Relaxed structures: Fm-3m MgS(100) on Pca21 HfO2(100)

2 cells of MgS(100) on 1 of HfO2(100), with [010] along [010]; the film is strained by −2.8% and −3.2% in the plane and +2.1% along its normal. The learned potential PET-MAD placed the film on the substrate, for up to three pairs of terminations. DFT then relaxed up to 6 Å on each side of the interface, with the rest of the substrate held and the rest of the film rigid, and the same atoms of each slab alone.

The interface (14 Hf, 14 Mg, 28 O and 14 S atoms), relaxed in r2SCAN+rVV10:
70
Lattice="5.0147 0 0 0 5.0371 0 0 0 50.4" pbc="T T F"
O 0.015 3.817 7.412
O 2.463 1.127 7.597
Hf 1.203 2.534 8.346
Hf 3.792 4.989 8.528
O 2.72 3.434 9.214
O 0.083 1.286 9.463
O 0.11 3.794 10.002
O 2.738 0.844 10.34
Hf 3.818 2.518 10.936
Hf 1.179 5.009 11.261
O 2.18 3.27 11.833
O 4.831 1.26 12.253
O 4.823 3.772 12.56
O 2.146 0.694 13.048
Hf 1.165 2.522 13.566
Hf 3.849 0.003 13.907
O 2.869 3.213 14.426
O 0.203 1.261 14.963
O 0.203 3.779 15.122
O 2.869 0.694 15.659
Hf 3.849 2.522 16.177
Hf 1.165 0.003 16.519
O 2.146 3.213 17.037
O 4.812 1.261 17.574
O 4.812 3.779 17.733
O 2.146 0.694 18.27
Hf 1.165 2.522 18.789
Hf 3.849 0.003 19.13
O 2.869 3.213 19.648
O 0.197 1.254 20.14
O 0.183 3.78 20.435
O 2.845 0.738 20.864
Hf 3.831 2.499 21.429
Hf 1.188 0.013 21.76
O 2.23 3.324 22.33
O 4.91 1.303 22.698
O 4.9 3.833 23.213
O 2.303 0.882 23.462
Hf 1.218 2.486 24.104
Hf 3.802 0.024 24.408
O 2.652 3.516 25.045
O 0.143 1.21 25.221
S 2.732 0.984 27.031
S 0.177 3.62 27.001
Mg 2.682 3.492 27.07
Mg 0.234 1.097 27.187
Mg 2.73 1.013 29.687
S 0.22 1.054 29.735
S 2.709 3.535 29.7
Mg 0.2 3.576 29.68
Mg 0.209 1.038 32.35
S 2.716 1.038 32.35
S 0.209 3.557 32.35
Mg 2.716 3.557 32.35
S 0.209 1.038 34.993
Mg 2.716 1.038 34.993
Mg 0.209 3.557 34.993
S 2.716 3.557 34.993
Mg 0.209 1.038 37.636
S 2.716 1.038 37.636
S 0.209 3.557 37.636
Mg 2.716 3.557 37.636
S 0.209 1.036 40.245
S 2.716 3.554 40.245
Mg 2.715 1.036 40.337
Mg 0.208 3.555 40.337
Mg 0.208 1.036 42.787
Mg 2.715 3.554 42.787
S 2.717 1.035 42.988
S 0.209 3.553 42.988

The strained slab of Fm-3m MgS(100) alone (14 Mg and 14 S atoms), relaxed in r2SCAN+rVV10:
28
Lattice="5.0147 0 0 0 5.0371 0 0 0 30.24" pbc="T T F"
S 2.698 1.06 7.114
S 0.191 3.578 7.114
Mg 0.191 1.06 7.316
Mg 2.698 3.578 7.316
Mg 2.698 1.06 9.784
Mg 0.191 3.579 9.784
S 0.191 1.06 9.853
S 2.698 3.579 9.853
Mg 0.191 1.061 12.476
S 2.698 1.061 12.476
S 0.191 3.58 12.476
Mg 2.698 3.58 12.476
S 0.191 1.061 15.12
Mg 2.698 1.061 15.12
Mg 0.191 3.58 15.12
S 2.698 3.58 15.12
Mg 0.191 1.061 17.763
S 2.698 1.061 17.763
S 0.191 3.58 17.763
Mg 2.698 3.58 17.763
S 0.191 1.059 20.372
S 2.698 3.578 20.372
Mg 2.698 1.06 20.464
Mg 0.19 3.578 20.464
Mg 0.19 1.059 22.914
Mg 2.698 3.577 22.914
S 2.699 1.058 23.115
S 0.192 3.576 23.115
